Relaxed structures: Pnma Co2Si(100) on Fm-3m Th(100)

1 cell of Co2Si(100) on 2 of Th(100), with [010] along [011]; the film is strained by +1.7% and −3.0% in the plane and +0.8% along its normal. The learned potential PET-MAD placed the film on the substrate, for up to three pairs of terminations. DFT then relaxed up to 6 Å on each side of the interface, with the rest of the substrate held and the rest of the film rigid, and the same atoms of each slab alone.

The interface (20 Co, 10 Si and 10 Th atoms), relaxed in r2SCAN+rVV10:
40
Lattice="3.551 0 0 0 7.102 0 0 0 35.84" pbc="T T F"
Th 0.003 0.007 6.64
Th 0.003 3.558 6.64
Th 1.776 1.78 8.958
Th 1.776 5.331 8.958
Th 0 0 11.309
Th 0 3.551 11.309
Th 1.766 1.747 13.746
Th 1.791 5.323 13.746
Th 3.187 0.046 16.476
Th 0.92 3.412 16.69
Co 1.166 5.701 17.981
Co 2.904 2.245 18.352
Si 2.912 4.568 19.053
Co 2.915 6.888 19.185
Si 1.136 1.087 19.266
Co 1.134 3.351 19.743
Co 1.137 5.732 20.407
Co 2.906 1.752 20.759
Co 2.904 4.21 21.379
Si 2.908 6.556 21.558
Si 1.13 2.971 21.998
Co 1.131 0.674 22.178
Co 1.131 5.299 22.773
Co 2.906 2.203 23.196
Co 2.905 6.833 23.822
Si 2.907 4.492 23.956
Si 1.131 0.946 24.44
Co 1.13 3.279 24.589
Co 1.13 5.701 25.191
Co 2.906 1.757 25.597
Co 2.905 4.171 26.24
Si 2.906 6.51 26.301
Co 1.129 0.627 26.92
Si 1.131 2.993 26.893
Co 1.129 5.338 27.63
Co 2.904 2.085 28.017
Co 2.905 6.834 28.535
Si 2.906 4.451 28.649
Si 1.13 1.015 29.153
Co 1.129 3.258 29.267

The strained slab of Pnma Co2Si(100) alone (20 Co and 10 Si atoms), relaxed in r2SCAN+rVV10:
30
Lattice="3.551 0 0 0 7.102 0 0 0 25.6" pbc="T T F"
Co 0.966 5.741 7.259
Co 2.742 2.335 7.519
Si 2.742 4.601 8.085
Si 0.967 1.156 8.271
Co 2.742 6.941 8.364
Co 0.966 3.441 8.842
Co 0.967 5.811 9.529
Co 2.742 1.862 9.835
Co 2.742 4.302 10.479
Si 2.742 6.643 10.67
Si 0.967 3.067 11.087
Co 0.966 0.766 11.266
Co 0.967 5.393 11.878
Co 2.742 2.301 12.277
Co 2.741 6.941 12.917
Si 2.743 4.599 13.051
Si 0.967 1.053 13.536
Co 0.966 3.386 13.684
Co 0.966 5.808 14.287
Co 2.742 1.865 14.693
Co 2.741 4.279 15.335
Si 2.742 6.617 15.397
Co 0.966 0.734 16.015
Si 0.967 3.101 15.989
Co 0.966 5.446 16.725
Co 2.741 2.192 17.113
Co 2.742 6.941 17.63
Si 2.742 4.559 17.744
Si 0.967 1.122 18.249
Co 0.966 3.366 18.362

The interface (20 Co, 10 Si and 10 Th atoms), relaxed in r2SCAN+rVV10:
40
Lattice="3.551 0 0 0 7.102 0 0 0 35.84" pbc="T T F"
Th 0.003 0.007 6.723
Th 0.003 3.558 6.723
Th 1.776 1.78 9.04
Th 1.776 5.331 9.04
Th 0 0 11.391
Th 0 3.551 11.391
Th 1.789 1.808 13.801
Th 1.766 5.337 13.797
Th 0.002 0.011 16.245
Th 0.003 3.472 16.487
Co 1.779 6.099 17.784
Si 1.782 1.501 18.489
Co 1.782 3.814 18.51
Si 0.006 5.046 19.058
Co 0.007 0.248 19.161
Co 0.007 2.62 19.745
Co 1.782 5.793 20.226
Co 1.783 1.115 20.787
Si 1.783 3.429 20.95
Si 0.007 7.013 21.467
Co 0.007 4.676 21.572
Co 0.008 2.207 22.172
Co 1.783 6.209 22.631
Co 1.783 3.741 23.22
Si 1.784 1.421 23.37
Si 0.007 4.97 23.865
Co 0.007 0.21 23.999
Co 0.007 2.629 24.593
Co 1.783 5.795 25.021
Co 1.783 1.109 25.659
Si 1.783 3.448 25.704
Co 0.007 4.651 26.348
Si 0.008 6.987 26.288
Co 0.008 2.226 26.987
Co 1.782 6.116 27.464
Co 1.781 3.756 27.949
Si 1.784 1.466 28.289
Co 0.007 0.196 28.663
Si 0.007 4.998 28.661
Co 0.007 2.691 29.226

The strained slab of Pnma Co2Si(100) alone (20 Co and 10 Si atoms), relaxed in r2SCAN+rVV10:
30
Lattice="3.551 0 0 0 7.102 0 0 0 25.6" pbc="T T F"
Co 1.797 6.272 7.159
Si 1.797 1.446 7.71
Co 1.797 3.759 7.739
Si 0.022 5.018 8.104
Co 0.022 0.187 8.478
Co 0.022 2.541 8.921
Co 1.797 5.774 9.415
Co 1.797 1.103 10.036
Si 1.797 3.44 10.096
Si 0.022 6.996 10.709
Co 0.022 4.666 10.759
Co 0.022 2.224 11.352
Co 1.797 6.187 11.828
Co 1.797 3.736 12.393
Si 1.798 1.414 12.556
Si 0.022 4.964 13.052
Co 0.022 0.203 13.186
Co 0.021 2.623 13.78
Co 1.797 5.788 14.207
Co 1.798 1.102 14.845
Si 1.797 3.442 14.891
Co 0.021 4.644 15.535
Si 0.022 6.98 15.474
Co 0.022 2.219 16.174
Co 1.797 6.109 16.651
Co 1.796 3.75 17.136
Si 1.798 1.459 17.476
Co 0.021 0.189 17.849
Si 0.021 4.992 17.848
Co 0.021 2.684 18.413

The interface (20 Co, 10 Si and 10 Th atoms), relaxed in r2SCAN+rVV10:
40
Lattice="3.551 0 0 0 7.102 0 0 0 35.84" pbc="T T F"
Th 0.003 0.007 6.596
Th 0.003 3.558 6.596
Th 1.776 1.78 8.914
Th 1.776 5.331 8.914
Th 0 0 11.264
Th 0 3.551 11.264
Th 1.831 1.872 13.654
Th 1.77 5.342 13.709
Th 3.35 7.04 16.235
Th 1.225 3.497 16.706
Co 1.459 1.057 18.104
Si 1.505 5.903 18.398
Co 3.27 4.573 18.785
Si 3.223 2.169 18.868
Co 3.252 6.986 19.509
Co 1.464 3.043 19.887
Co 1.46 5.471 20.591
Si 1.471 0.698 20.686
Si 3.237 4.226 21.12
Co 3.245 1.914 21.287
Co 3.236 6.568 21.934
Co 1.459 3.467 22.333
Co 1.463 1 22.959
Si 1.462 5.778 23.099
Si 3.238 2.224 23.582
Co 3.237 4.565 23.716
Co 3.238 7.001 24.344
Co 1.462 3.012 24.727
Co 1.463 5.476 25.364
Si 1.462 0.687 25.52
Si 3.238 4.248 25.951
Co 3.236 1.909 26.147
Co 3.239 6.572 26.78
Co 1.462 3.427 27.085
Co 1.46 1.052 27.777
Co 3.236 4.552 28.281
Si 1.461 5.876 28.289
Si 3.236 2.208 28.522
Co 3.235 7.034 29.085
Co 1.46 3.376 29.347

The strained slab of Pnma Co2Si(100) alone (20 Co and 10 Si atoms), relaxed in r2SCAN+rVV10:
30
Lattice="3.551 0 0 0 7.102 0 0 0 25.6" pbc="T T F"
Co 1.359 0.922 7.271
Si 1.359 5.787 7.348
Si 3.134 2.12 7.842
Co 3.134 4.495 7.992
Co 3.134 6.846 8.493
Co 1.359 3.005 8.876
Si 1.359 0.674 9.616
Co 1.359 5.414 9.593
Si 3.134 4.192 10.217
Co 3.134 1.865 10.29
Co 3.134 6.521 10.908
Co 1.359 3.384 11.33
Co 1.359 0.934 11.922
Si 1.359 5.721 12.092
Si 3.134 2.16 12.576
Co 3.134 4.502 12.709
Co 3.135 6.937 13.338
Co 1.358 2.948 13.72
Co 1.36 5.413 14.358
Si 1.359 0.624 14.513
Si 3.135 4.185 14.944
Co 3.133 1.846 15.14
Co 3.136 6.508 15.774
Co 1.359 3.364 16.079
Co 1.357 0.989 16.771
Co 3.133 4.489 17.274
Si 1.358 5.813 17.282
Si 3.133 2.144 17.516
Co 3.132 6.97 18.079
Co 1.357 3.313 18.34
